Relaxed structures: Pca21 Bi2MoO6(120) on Pnma Ca2GeO4(100)

1 cell of Bi2MoO6(120) on 3 of Ca2GeO4(100), with [001] along [001]; the film is strained by +3.9% and −4.3% in the plane and +0.3% along its normal. The learned potential PET-MAD placed the film on the substrate, for up to three pairs of terminations. DFT then relaxed up to 6 Å on each side of the interface, with the rest of the substrate held and the rest of the film rigid, and the same atoms of each slab alone.

The interface (32 Bi, 48 Ca, 24 Ge, 16 Mo and 192 O atoms), relaxed in r2SCAN+rVV10:
312
Lattice="5.2371 0 0 0 20.3076 0 0 0 56" pbc="T T F"
Ca 2.791 1.692 6.963
Ca 2.791 8.462 6.963
Ca 2.791 15.231 6.963
O 3.718 3.599 7.345
O 3.717 6.556 7.348
O 3.718 10.368 7.345
O 3.717 13.325 7.348
O 3.718 17.137 7.345
O 3.717 20.094 7.348
Ge 3.054 5.076 8.053
Ge 3.054 11.845 8.053
Ge 3.054 18.615 8.053
O 1.338 5.077 8.252
O 1.338 11.846 8.252
O 1.338 18.615 8.252
O 1.485 1.69 8.657
O 1.485 8.459 8.657
O 1.485 15.229 8.657
Ca 0.047 3.426 9.156
Ca 0.047 6.723 9.161
Ca 0.047 10.196 9.156
Ca 0.047 13.492 9.161
Ca 0.047 16.965 9.156
Ca 0.047 20.261 9.161
O 3.817 5.074 9.681
O 3.817 11.843 9.681
O 3.817 18.612 9.681
O 4.006 1.692 10.168
O 4.006 8.461 10.168
O 4.006 15.23 10.168
Ge 2.271 1.691 10.286
Ge 2.271 8.46 10.286
Ge 2.271 15.229 10.286
O 1.504 0.299 11.037
O 1.502 3.083 11.036
O 1.504 7.068 11.037
O 1.502 9.852 11.036
O 1.504 13.837 11.037
O 1.502 16.621 11.036
Ca 2.599 5.076 11.62
Ca 2.599 11.845 11.62
Ca 2.599 18.614 11.62
Ca 5.195 1.692 12.301
Ca 5.195 8.461 12.301
Ca 5.195 15.231 12.301
O 4.105 3.677 12.943
O 4.105 6.477 12.943
O 4.105 10.446 12.943
O 4.105 13.246 12.943
O 4.105 17.215 12.943
O 4.105 20.015 12.943
Ge 4.877 5.077 13.713
Ge 4.877 11.846 13.713
Ge 4.877 18.615 13.713
O 1.386 5.077 13.752
O 1.386 11.846 13.752
O 1.386 18.615 13.752
O 1.111 1.692 14.279
O 1.111 8.461 14.279
O 1.111 15.231 14.279
Ca 2.619 0 14.806
Ca 2.619 3.385 14.806
Ca 2.619 6.769 14.806
Ca 2.619 10.154 14.806
Ca 2.619 13.538 14.806
Ca 2.619 16.923 14.806
O 4.126 5.077 15.334
O 4.126 11.846 15.334
O 4.126 18.615 15.334
Ge 0.36 1.692 15.9
O 3.851 1.692 15.861
Ge 0.36 8.461 15.9
O 3.851 8.461 15.861
Ge 0.36 15.231 15.9
O 3.851 15.231 15.861
O 1.132 0.292 16.671
O 1.132 3.092 16.671
O 1.132 7.061 16.671
O 1.132 9.861 16.671
O 1.132 13.831 16.671
O 1.132 16.631 16.671
Ca 0.042 5.077 17.312
Ca 0.042 11.846 17.312
Ca 0.042 18.615 17.312
Ca 2.66 1.692 17.978
Ca 2.66 8.461 17.978
Ca 2.66 15.231 17.978
O 3.75 3.677 18.62
O 3.75 6.477 18.62
O 3.75 10.446 18.62
O 3.75 13.246 18.62
O 3.75 17.215 18.62
O 3.75 20.015 18.62
O 1.232 5.077 19.429
Ge 2.979 5.077 19.39
O 1.232 11.846 19.429
Ge 2.979 11.846 19.39
O 1.232 18.615 19.429
Ge 2.979 18.615 19.39
O 1.508 1.692 19.956
O 1.508 8.461 19.956
O 1.508 15.231 19.956
Ca 0 0 20.484
Ca 0 3.385 20.484
Ca 0 6.769 20.484
Ca 0 10.154 20.484
Ca 0 13.538 20.484
Ca 0 16.923 20.484
O 3.729 5.077 21.011
O 3.729 11.846 21.011
O 3.729 18.615 21.011
O 4.005 1.692 21.538
O 4.005 8.461 21.538
O 4.005 15.231 21.538
Ge 2.258 1.692 21.578
Ge 2.258 8.461 21.578
Ge 2.258 15.231 21.578
O 1.487 0.292 22.348
O 1.487 3.092 22.348
O 1.487 7.061 22.348
O 1.487 9.861 22.348
O 1.487 13.831 22.348
O 1.487 16.631 22.348
Ca 2.577 5.077 22.989
Ca 2.577 11.846 22.989
Ca 2.577 18.615 22.989
Ca 5.186 1.834 23.633
Ca 5.212 8.406 23.682
Ca 5.207 15.162 23.684
O 4.188 17.298 24.103
O 4.139 20.105 24.091
O 4.17 13.13 24.25
O 4.119 10.353 24.26
O 4.07 3.73 24.408
O 4.065 6.501 24.424
Ge 4.883 18.714 24.87
Ge 4.929 11.734 25.017
O 1.431 11.754 25.076
O 1.369 18.649 25.149
O 1.36 5.122 25.18
Ge 4.852 5.116 25.204
O 1.398 15.129 25.483
O 1.084 1.804 25.607
O 1.078 8.432 25.737
Ca 2.623 0.171 25.84
Ca 2.784 16.854 25.941
Ca 2.64 10.079 26.108
Ca 2.763 13.446 26.183
Ca 2.586 3.47 26.325
Ca 2.608 6.774 26.344
O 4.035 18.755 26.438
O 4.168 11.69 26.63
O 4.122 15.242 26.578
O 4.132 5.116 26.85
Ge 0.524 15.053 27.036
O 3.813 1.653 27.13
Ge 0.308 1.802 27.216
Ge 0.313 8.375 27.336
O 3.83 8.52 27.319
O 1.044 0.281 27.846
O 0.954 13.547 27.78
O 1.357 16.464 27.824
Ca 0.358 18.444 27.95
O 0.973 3.188 28.003
O 1.038 7.015 28.144
O 1.107 9.836 28.097
Ca 5.141 11.793 28.628
O 3.983 17.175 28.749
Ca 0.138 5.099 28.943
O 2.849 14.735 29.105
Bi 2.77 0.098 29.313
O 3.064 11.438 29.53
Mo 2.614 16.491 29.547
O 1.887 18.349 29.73
Bi 2.156 9.582 29.967
O 1.951 4.872 30.365
O 0.717 16.056 30.515
Bi 2.486 13.22 30.61
O 0.579 10.734 30.674
O 1.442 0.608 30.786
O 4.519 13.689 30.941
O 4.037 0.846 31.003
O 4.377 5.838 31.039
O 3.282 16.21 31.203
Bi 0.014 19.402 31.391
Mo 2.926 5.166 31.787
Mo 5.139 15.306 31.889
O 1.318 14.51 32.6
Bi 2.769 1.259 32.726
O 3.554 3.7 32.657
O 0.99 4.102 32.75
Bi 5.196 11.107 32.748
O 2.415 6.45 32.946
O 3.823 9.386 32.984
O 1.173 9.396 33.093
O 4.997 16.66 33.091
O 1.192 19.571 33.129
O 3.8 19.575 33.16
O 2.196 12.159 33.3
O 3.975 14.268 33.356
Bi 5.132 7.603 33.475
O 4.901 1.736 33.635
Bi 2.583 17.726 33.623
Mo 0.047 3.538 34.076
Mo 2.561 13.732 34.263
O 4.64 5.142 34.754
Bi 2.571 9.68 34.761
O 2.14 15.442 34.889
Bi 0.018 20.015 34.928
O 2.2 0.696 35.168
O 3.741 7.823 35.237
O 4.753 10.848 35.185
O 1.347 3.206 35.25
O 0.732 13.294 35.26
O 1.185 18.021 35.325
O 1.122 7.835 35.364
O 3.819 17.968 35.366
Bi 2.554 6.023 35.63
Bi 0.007 16.19 35.62
O 3.359 13.067 35.689
O 3.983 2.742 35.818
Mo 5.208 12.163 36.404
Mo 2.589 1.915 36.522
O 1.365 11.34 37.113
O 0.74 1.015 37.241
Bi 5.165 8.048 37.29
Bi 2.619 18.186 37.303
O 1.118 6.21 37.635
O 3.741 6.24 37.561
O 1.197 16.414 37.561
O 3.809 16.356 37.648
O 3.347 0.787 37.659
O 2.104 3.241 37.744
O 3.983 10.848 37.72
O 4.827 13.346 37.793
O 2.115 8.887 37.962
Bi 5.171 4.36 38.063
Bi 2.625 14.474 38.087
O 4.836 18.98 38.078
Mo 5.209 0.381 38.714
Mo 2.591 10.507 38.758
Bi 2.545 6.522 39.406
O 2.216 12.221 39.392
Bi 5.236 16.712 39.386
O 4.729 2.006 39.51
O 4.72 7.654 39.73
O 2.208 17.855 39.682
O 1.363 0.045 39.757
O 3.738 4.677 39.838
O 0.732 10.107 39.82
O 1.188 14.836 39.827
O 1.122 4.647 39.91
O 3.819 14.78 39.913
Bi 2.554 2.834 40.177
O 3.359 9.879 40.236
Bi 0.007 13.002 40.167
O 3.983 19.861 40.364
Mo 5.208 8.975 40.951
Mo 2.589 19.034 41.068
O 1.365 8.152 41.659
Bi 5.165 4.86 41.837
Bi 2.619 14.998 41.849
O 0.74 18.135 41.788
O 3.741 3.052 42.108
O 1.197 13.226 42.107
O 1.118 3.021 42.181
O 3.809 13.168 42.195
O 3.347 17.906 42.205
O 2.104 0.053 42.291
O 3.983 7.659 42.266
O 4.827 10.158 42.34
Bi 5.179 1.159 42.633
Bi 2.645 11.202 42.609
O 2.108 5.675 42.776
O 4.748 15.796 42.781
Mo 5.23 17.53 43.269
Mo 2.645 7.363 43.432
O 2.251 9.191 43.866
Bi 5.188 13.5 43.88
O 4.815 19.192 43.946
Bi 2.572 3.449 43.959
O 1.418 17.124 44.217
O 1.23 11.647 44.273
O 2.536 14.735 44.348
O 4.688 4.444 44.355
O 1.131 1.372 44.522
O 3.745 1.451 44.495
O 3.851 11.61 44.45
O 0.876 7.179 44.636
Bi 0.098 9.791 44.661
Bi 2.485 19.799 44.722
O 3.564 6.896 44.799
O 4.021 17.07 45.261
Mo 0.242 5.697 45.511
Mo 2.623 15.877 45.765
O 1.692 4.786 45.896
Bi 5.055 1.284 46.255
Bi 2.53 12.014 46.278
O 0.95 14.58 46.378
O 0.985 19.769 46.494
O 0.753 10.747 46.616
O 3.668 19.973 46.558
O 1.689 17.094 46.759
O 3.58 14.99 46.911
O 4.765 5.994 47.021
Bi 4.962 18.155 47.037
O 3.326 10.228 47.155
O 4.256 12.687 48.042
Mo 0.263 14.133 48.004
Bi 4.894 10.692 48.36
O 1.53 13.145 48.666
O 0.059 15.474 49.042

The strained slab of Pca21 Bi2MoO6(120) alone (32 Bi, 16 Mo and 96 O atoms), relaxed in r2SCAN+rVV10:
144
Lattice="5.2371 0 0 0 20.3076 0 0 0 34.56" pbc="T T F"
O 2.706 15.664 6.936
Bi 2.287 0.01 7.643
O 4.074 17.998 7.592
O 1.577 18.366 8.039
Mo 2.808 16.886 8.107
O 0.678 0.528 8.778
O 2.12 4.85 9.037
O 0.928 16.114 9.078
O 3.339 0.05 9.409
O 1.19 11.026 9.514
O 3.775 11.072 9.475
Bi 2.557 12.836 9.475
O 4.62 13.778 9.743
O 3.504 16.284 9.675
Bi 5.121 19.093 9.707
Bi 2.471 9.367 9.81
O 4.301 6.074 10.121
Mo 0.085 15.363 10.418
Mo 2.853 5.17 10.533
O 1.548 14.607 11.171
O 0.945 4.021 11.292
Bi 5.109 11.237 11.261
Bi 2.684 1.032 11.369
O 3.487 3.71 11.426
O 1.157 9.363 11.589
O 3.751 9.445 11.578
O 2.504 12.354 11.635
O 1.237 19.573 11.593
O 2.083 6.458 11.677
O 5.154 16.709 11.665
O 3.842 19.542 11.79
Bi 5.214 7.35 12.09
O 4.177 14.419 12.131
O 4.872 1.702 12.158
Bi 2.583 17.714 12.17
Mo 0.009 3.491 12.626
Mo 2.691 13.861 12.838
O 4.724 5.226 13.299
Bi 0.031 19.941 13.436
Bi 2.57 9.638 13.462
O 2.186 15.478 13.547
O 2.273 0.716 13.672
O 1.317 3.161 13.807
O 4.696 10.792 13.825
O 0.8 13.187 13.776
O 1.139 7.824 13.937
O 3.729 7.842 13.887
O 1.21 18.017 13.876
O 3.836 17.956 13.939
Bi 2.571 6.011 14.203
Bi 0.024 16.178 14.193
O 3.376 13.056 14.262
O 4 2.73 14.391
Mo 5.225 12.152 14.977
Mo 2.606 1.903 15.095
O 1.382 11.329 15.686
O 0.757 1.004 15.814
Bi 5.182 8.037 15.864
Bi 2.636 18.175 15.876
O 3.757 6.229 16.134
O 1.214 16.403 16.134
O 3.364 0.775 16.232
O 1.134 6.198 16.208
O 3.826 16.345 16.221
O 2.121 3.23 16.317
O 4 10.836 16.293
O 4.843 13.334 16.366
O 2.132 8.875 16.535
Bi 5.188 4.348 16.637
Bi 2.641 14.462 16.66
O 4.853 18.969 16.651
Mo 5.226 0.37 17.287
Mo 2.608 10.496 17.331
Bi 2.561 6.511 17.979
O 2.232 12.21 17.965
Bi 0.015 16.701 17.959
O 4.746 1.995 18.084
O 1.379 0.033 18.33
O 4.737 7.643 18.303
O 2.225 17.844 18.255
O 3.755 4.666 18.411
O 0.749 10.095 18.393
O 1.204 14.825 18.4
O 1.139 4.636 18.483
O 3.836 14.768 18.486
Bi 2.571 2.823 18.75
Bi 0.024 12.99 18.74
O 3.376 9.868 18.809
O 4 19.85 18.938
Mo 5.225 8.963 19.524
Mo 2.606 19.023 19.641
O 1.382 8.141 20.232
Bi 5.182 4.848 20.41
Bi 2.636 14.987 20.422
O 0.757 18.123 20.361
O 3.757 3.041 20.681
O 1.214 13.215 20.68
O 1.134 3.01 20.755
O 4 7.648 20.839
O 3.826 13.156 20.768
O 3.364 17.895 20.778
O 2.121 0.042 20.864
O 4.843 10.146 20.913
Bi 5.196 1.147 21.206
Bi 2.661 11.191 21.182
O 2.125 5.664 21.349
O 4.765 15.784 21.354
Mo 0.01 17.518 21.842
Mo 2.661 7.352 22.005
O 2.268 9.18 22.439
Bi 2.589 3.438 22.532
Bi 5.205 13.488 22.453
O 4.832 19.18 22.519
O 1.246 11.636 22.846
O 1.435 17.113 22.79
O 4.705 4.433 22.928
O 2.552 14.723 22.921
O 3.867 11.599 23.023
O 1.148 1.361 23.095
O 3.762 1.44 23.068
O 0.893 7.168 23.209
Bi 0.114 9.78 23.234
Bi 2.502 19.788 23.295
O 3.581 6.885 23.372
O 4.038 17.059 23.834
Mo 0.259 5.685 24.084
Mo 2.639 15.866 24.338
O 1.709 4.775 24.469
Bi 5.072 1.273 24.828
Bi 2.547 12.002 24.851
O 0.967 14.568 24.951
O 1.001 19.758 25.067
O 3.685 19.961 25.131
O 0.77 10.736 25.189
O 1.706 17.082 25.332
O 3.597 14.979 25.484
O 4.782 5.983 25.594
Bi 4.978 18.144 25.61
O 3.342 10.217 25.728
O 4.273 12.675 26.616
Mo 0.28 14.122 26.577
Bi 4.91 10.681 26.933
O 1.547 13.134 27.239
O 0.076 15.463 27.615

The interface (32 Bi, 48 Ca, 24 Ge, 16 Mo and 192 O atoms), relaxed in r2SCAN+rVV10:
312
Lattice="5.2371 0 0 0 20.3076 0 0 0 56" pbc="T T F"
Ca 2.791 1.692 6.991
Ca 2.791 8.462 6.991
Ca 2.791 15.231 6.991
O 3.718 3.599 7.372
O 3.717 6.556 7.376
O 3.718 10.368 7.372
O 3.717 13.325 7.376
O 3.718 17.137 7.372
O 3.717 20.094 7.376
Ge 3.054 5.076 8.081
Ge 3.054 11.845 8.081
Ge 3.054 18.615 8.081
O 1.338 5.077 8.279
O 1.338 11.846 8.279
O 1.338 18.615 8.279
O 1.485 1.69 8.684
O 1.485 8.459 8.684
O 1.485 15.229 8.684
Ca 0.047 3.426 9.184
Ca 0.047 6.723 9.188
Ca 0.047 10.196 9.184
Ca 0.047 13.492 9.188
Ca 0.047 16.965 9.184
Ca 0.047 20.261 9.188
O 3.817 5.074 9.709
O 3.817 11.843 9.709
O 3.817 18.612 9.709
O 4.006 1.692 10.196
O 4.006 8.461 10.196
O 4.006 15.23 10.196
Ge 2.271 1.691 10.314
Ge 2.271 8.46 10.314
Ge 2.271 15.229 10.314
O 1.504 0.299 11.065
O 1.502 3.083 11.063
O 1.504 7.068 11.065
O 1.502 9.852 11.063
O 1.504 13.837 11.065
O 1.502 16.621 11.063
Ca 2.599 5.076 11.648
Ca 2.599 11.845 11.648
Ca 2.599 18.614 11.648
Ca 5.195 1.692 12.329
Ca 5.195 8.461 12.329
Ca 5.195 15.231 12.329
O 4.105 3.677 12.97
O 4.105 6.477 12.97
O 4.105 10.446 12.97
O 4.105 13.246 12.97
O 4.105 17.215 12.97
O 4.105 20.015 12.97
Ge 4.877 5.077 13.74
Ge 4.877 11.846 13.74
Ge 4.877 18.615 13.74
O 1.386 5.077 13.779
O 1.386 11.846 13.779
O 1.386 18.615 13.779
O 1.111 1.692 14.306
O 1.111 8.461 14.306
O 1.111 15.231 14.306
Ca 2.619 0 14.834
Ca 2.619 3.385 14.834
Ca 2.619 6.769 14.834
Ca 2.619 10.154 14.834
Ca 2.619 13.538 14.834
Ca 2.619 16.923 14.834
O 4.126 5.077 15.362
O 4.126 11.846 15.362
O 4.126 18.615 15.362
Ge 0.36 1.692 15.928
O 3.851 1.692 15.889
Ge 0.36 8.461 15.928
O 3.851 8.461 15.889
Ge 0.36 15.231 15.928
O 3.851 15.231 15.889
O 1.132 0.292 16.698
O 1.132 3.092 16.698
O 1.132 7.061 16.698
O 1.132 9.861 16.698
O 1.132 13.831 16.698
O 1.132 16.631 16.698
Ca 0.042 5.077 17.34
Ca 0.042 11.846 17.34
Ca 0.042 18.615 17.34
Ca 2.66 1.692 18.006
Ca 2.66 8.461 18.006
Ca 2.66 15.231 18.006
O 3.75 3.677 18.647
O 3.75 6.477 18.647
O 3.75 10.446 18.647
O 3.75 13.246 18.647
O 3.75 17.215 18.647
O 3.75 20.015 18.647
Ge 2.979 5.077 19.417
Ge 2.979 11.846 19.417
Ge 2.979 18.615 19.417
O 1.232 5.077 19.456
O 1.232 11.846 19.456
O 1.232 18.615 19.456
O 1.508 1.692 19.983
O 1.508 8.461 19.983
O 1.508 15.231 19.983
Ca 0 0 20.511
Ca 0 3.385 20.511
Ca 0 6.769 20.511
Ca 0 10.154 20.511
Ca 0 13.538 20.511
Ca 0 16.923 20.511
O 3.729 5.077 21.039
O 3.729 11.846 21.039
O 3.729 18.615 21.039
Ge 2.258 1.692 21.605
O 4.005 1.692 21.566
Ge 2.258 8.461 21.605
O 4.005 8.461 21.566
Ge 2.258 15.231 21.605
O 4.005 15.231 21.566
O 1.487 0.292 22.375
O 1.487 3.092 22.375
O 1.487 7.061 22.375
O 1.487 9.861 22.375
O 1.487 13.831 22.375
O 1.487 16.631 22.375
Ca 2.577 5.077 23.017
Ca 2.577 11.846 23.017
Ca 2.577 18.615 23.017
Ca 5.198 1.729 23.689
Ca 5.168 15.203 23.683
Ca 0.025 8.41 23.773
O 4.185 17.321 24.137
O 4.21 13.1 24.186
O 4.089 20.095 24.239
O 4.089 3.695 24.351
O 4.07 6.492 24.418
O 4.136 10.32 24.353
Ge 4.904 18.699 24.948
Ge 4.965 11.733 25.001
O 1.468 11.749 25.137
O 1.396 18.703 25.068
O 1.346 5.115 25.178
Ge 4.84 5.081 25.152
O 1.385 15.187 25.43
O 1.03 1.536 25.77
O 1.157 8.436 25.938
Ca 2.689 16.939 25.941
Ca 2.664 0.054 26.076
Ca 2.771 13.517 26.059
Ca 2.516 3.372 26.207
Ca 2.655 6.779 26.339
Ca 2.712 10.119 26.319
O 4.101 15.286 26.422
O 4.086 18.666 26.541
O 4.246 11.822 26.626
O 4.076 5.04 26.778
Ge 0.492 15.36 26.959
O 3.738 1.737 27.094
Ge 0.204 1.724 27.331
O 3.936 8.444 27.376
Ge 0.414 8.375 27.569
O 1.068 16.832 27.682
O 0.993 3.148 27.937
O 1.294 14.066 27.893
O 1.101 6.892 28.31
O 1.18 9.858 28.278
O 0.516 0.334 28.444
Ca 5.122 18.474 28.419
Ca 0.03 12.135 28.512
Ca 5.197 4.876 28.697
O 4.047 14.362 28.834
O 2.419 12.174 28.933
Mo 2.552 13.946 29.573
O 3.454 4.418 30.177
Bi 2.157 10.191 30.246
O 2.057 15.58 30.307
O 3.716 19.079 30.311
O 0.6 13.472 30.497
Bi 5.084 0.341 30.602
O 3.434 8.402 30.61
O 4.62 11.114 30.564
O 0.997 18.404 30.604
O 0.835 3.685 30.713
O 0.79 8.486 30.736
O 3.111 1.621 30.813
Bi 2.075 6.83 30.783
Bi 0.128 16.471 30.939
Mo 2.491 3.281 31.127
O 3.216 13.313 31.188
Mo 5.031 12.502 31.731
Bi 2.571 18.67 32.176
Bi 4.791 8.642 32.458
O 1.224 11.69 32.458
O 0.942 1.774 32.691
O 3.802 16.942 32.677
O 2.73 3.834 32.809
O 3.559 6.698 32.773
O 1.162 16.755 32.784
O 0.938 6.815 32.855
O 4.557 20.015 33.025
O 3.888 11.363 33.077
O 4.851 13.874 33.058
Bi 4.952 4.981 33.332
O 2.066 9.347 33.329
Bi 2.619 14.859 33.329
Mo 0.04 1.052 34.002
Mo 2.457 11.01 34.051
Bi 2.363 7.12 34.602
O 2.145 12.813 34.614
Bi 5.232 17.171 34.596
O 4.527 2.567 34.669
O 2.093 18.404 34.937
O 4.633 8.187 35.02
O 1.314 0.602 35.114
O 3.655 5.219 35.084
O 0.649 10.698 35.108
O 1.125 15.373 35.094
O 1.055 5.183 35.163
O 3.752 15.316 35.165
Bi 2.487 3.37 35.43
Bi 5.177 13.538 35.42
O 3.292 10.415 35.489
O 3.916 0.089 35.617
Mo 5.141 9.511 36.204
Mo 2.522 19.57 36.321
O 1.298 8.688 36.912
O 0.673 18.671 37.041
Bi 5.098 5.396 37.09
Bi 2.552 15.534 37.102
O 1.05 3.558 37.434
O 3.673 3.588 37.361
O 3.742 13.704 37.448
O 1.13 13.762 37.36
O 2.037 0.589 37.544
O 3.916 8.195 37.519
O 3.28 18.442 37.458
O 4.76 10.693 37.593
O 2.048 6.235 37.761
Bi 5.104 1.708 37.863
Bi 2.557 11.821 37.887
O 4.769 16.328 37.878
Mo 5.142 18.037 38.514
Mo 2.524 7.855 38.558
Bi 2.477 3.87 39.206
O 2.148 9.569 39.192
Bi 5.168 14.06 39.186
O 4.662 19.661 39.31
O 4.653 5.002 39.53
O 2.141 15.203 39.482
O 3.671 2.025 39.638
O 0.665 7.455 39.619
O 1.121 12.184 39.627
O 1.296 17.7 39.557
O 1.055 1.995 39.71
O 3.752 12.127 39.712
Bi 2.487 0.182 39.976
O 3.292 7.227 40.035
Bi 5.177 10.35 39.966
O 3.916 17.209 40.164
Mo 5.141 6.323 40.75
Mo 2.522 16.382 40.868
O 1.298 5.5 41.459
Bi 5.098 2.208 41.637
Bi 2.552 12.346 41.649
O 0.673 15.483 41.587
O 3.673 0.4 41.908
O 1.13 10.574 41.907
O 1.05 0.369 41.981
O 3.742 10.516 41.994
O 3.28 15.254 42.005
O 3.916 5.007 42.066
O 4.76 7.505 42.139
O 2.037 17.709 42.091
Bi 2.497 8.649 42.411
O 4.669 13.148 42.517
Bi 5.136 18.596 42.467
O 1.911 3.177 42.722
Mo 5.183 14.821 43.066
Mo 2.582 4.805 43.191
O 2.16 6.522 43.598
Bi 2.45 0.613 43.712
O 4.893 16.62 43.692
Bi 5.057 10.775 43.791
O 1.428 14.345 43.867
O 4.637 1.989 44.152
O 1.129 8.974 44.223
O 3.724 8.996 44.213
O 2.725 12.123 44.256
O 3.651 19.086 44.275
O 1.028 19.152 44.28
Bi 5.198 7.056 44.547
O 3.542 4.533 44.721
Bi 2.438 17.016 44.679
O 0.991 4.598 44.929
O 4.12 14.573 44.93
Mo 0.141 3.018 45.449
Mo 2.59 13.356 45.571
O 1.473 2.045 45.967
Bi 4.956 19.081 46.044
Bi 2.591 8.922 46.155
O 1.938 15.053 46.205
O 1.243 7.082 46.292
O 0.926 12.672 46.28
O 3.804 7.044 46.381
O 3.717 17.346 46.374
O 0.992 17.415 46.364
Bi 2.51 5.402 46.572
O 4.636 10.117 46.588
Bi 5.088 15.578 46.717
O 3.591 12.728 46.803
O 4.455 3.268 46.899
Mo 0.259 11.399 47.543
O 1.747 10.635 47.972
O 4.8 11.899 49.012

The strained slab of Pca21 Bi2MoO6(120) alone (32 Bi, 16 Mo and 96 O atoms), relaxed in r2SCAN+rVV10:
144
Lattice="5.2371 0 0 0 20.3076 0 0 0 34.56" pbc="T T F"
O 2.218 14.033 6.798
O 4.404 15.238 7.882
Mo 2.912 14.452 8.285
O 1.804 2.358 8.93
O 0.972 13.079 8.957
Bi 2.508 10.283 9.107
Bi 5.171 0.132 9.213
O 2.064 15.703 9.288
O 3.658 8.423 9.434
O 1.147 8.526 9.454
O 3.552 13.088 9.461
O 1.212 18.777 9.482
O 3.9 18.781 9.509
O 4.566 10.757 9.685
Bi 5.231 16.913 9.682
Bi 2.368 6.779 9.775
O 4.089 3.553 9.851
Mo 0 12.504 10.241
Mo 2.761 2.555 10.351
O 3.613 0.945 10.785
O 1.516 11.353 10.879
O 0.961 1.014 11.072
Bi 5.048 8.842 11.112
Bi 2.602 18.802 11.258
O 3.691 6.738 11.531
O 1.073 6.776 11.541
O 0.096 13.811 11.478
O 1.149 16.87 11.619
O 3.781 16.881 11.592
O 2.015 3.557 11.671
O 2.397 9.275 12.049
O 4.092 11.572 11.983
Bi 2.469 15.078 12.011
Bi 5.104 4.952 12.081
O 4.812 19.359 12.219
Mo 0.006 0.764 12.61
Mo 2.597 11.047 12.733
O 4.484 2.363 13.014
Bi 2.542 7.237 13.338
O 2.035 12.725 13.285
Bi 5.142 17.191 13.418
O 1.331 0.666 13.75
O 2.128 18.374 13.723
O 3.696 5.148 13.806
O 4.65 8.136 13.778
O 0.703 10.564 13.767
O 1.151 15.331 13.789
O 1.076 5.172 13.899
O 3.773 15.305 13.901
Bi 2.508 3.36 14.165
O 3.313 10.405 14.224
Bi 5.199 13.527 14.155
O 3.937 0.079 14.353
Mo 5.162 9.5 14.939
Mo 2.543 19.559 15.057
O 1.319 8.678 15.648
Bi 5.119 5.385 15.826
Bi 2.573 15.523 15.838
O 0.694 18.66 15.776
O 3.695 3.577 16.096
O 1.151 13.751 16.096
O 1.072 3.547 16.17
O 3.763 13.693 16.183
O 3.301 18.431 16.194
O 2.058 0.579 16.28
O 3.937 8.184 16.255
O 4.781 10.683 16.328
O 2.07 6.224 16.497
Bi 5.125 1.697 16.599
Bi 2.579 11.811 16.622
O 4.79 16.317 16.613
Mo 5.163 18.026 17.249
Mo 2.545 7.844 17.293
Bi 2.499 3.859 17.941
O 2.169 9.558 17.927
Bi 5.19 14.049 17.921
O 4.684 19.651 18.046
O 2.162 15.192 18.217
O 4.674 4.991 18.265
O 1.317 17.689 18.292
O 1.076 1.984 18.445
O 3.692 2.014 18.373
O 0.686 7.444 18.355
O 3.773 12.117 18.448
O 1.142 12.173 18.362
Bi 2.508 0.172 18.712
Bi 5.199 10.339 18.702
O 3.313 7.216 18.771
O 3.937 17.198 18.9
Mo 5.162 6.312 19.486
Mo 2.543 16.371 19.603
O 1.319 5.489 20.194
O 0.694 15.472 20.323
Bi 5.119 2.197 20.372
Bi 2.573 12.335 20.385
O 3.695 0.389 20.643
O 1.151 10.563 20.642
O 1.072 0.359 20.717
O 3.763 10.505 20.73
O 3.301 15.243 20.74
O 3.937 4.997 20.802
O 2.058 17.698 20.826
O 4.781 7.495 20.875
Bi 2.518 8.638 21.147
Bi 5.157 18.585 21.202
O 4.69 13.137 21.252
O 1.932 3.166 21.457
Mo 5.204 14.81 21.802
Mo 2.603 4.795 21.926
O 2.182 6.512 22.333
Bi 2.472 0.602 22.448
O 4.914 16.609 22.427
Bi 5.078 10.765 22.526
O 1.45 14.334 22.603
O 4.658 1.978 22.888
O 3.746 8.985 22.949
O 1.15 8.963 22.958
O 2.747 12.112 22.991
O 1.05 19.141 23.016
O 3.672 19.075 23.011
Bi 5.219 7.045 23.282
Bi 2.46 17.005 23.415
O 3.564 4.522 23.457
O 1.012 4.587 23.665
O 4.141 14.562 23.665
Mo 0.162 3.008 24.185
Mo 2.612 13.345 24.306
O 1.495 2.035 24.703
Bi 4.977 19.07 24.78
Bi 2.612 8.911 24.89
O 1.96 15.042 24.941
O 1.265 7.071 25.027
O 0.947 12.662 25.015
O 3.825 7.033 25.117
O 3.739 17.335 25.11
O 1.013 17.404 25.099
Bi 2.531 5.392 25.307
O 4.658 10.106 25.324
O 3.613 12.717 25.538
Bi 5.109 15.567 25.452
O 4.476 3.257 25.634
Mo 0.28 11.389 26.279
O 1.768 10.624 26.707
O 4.822 11.888 27.747
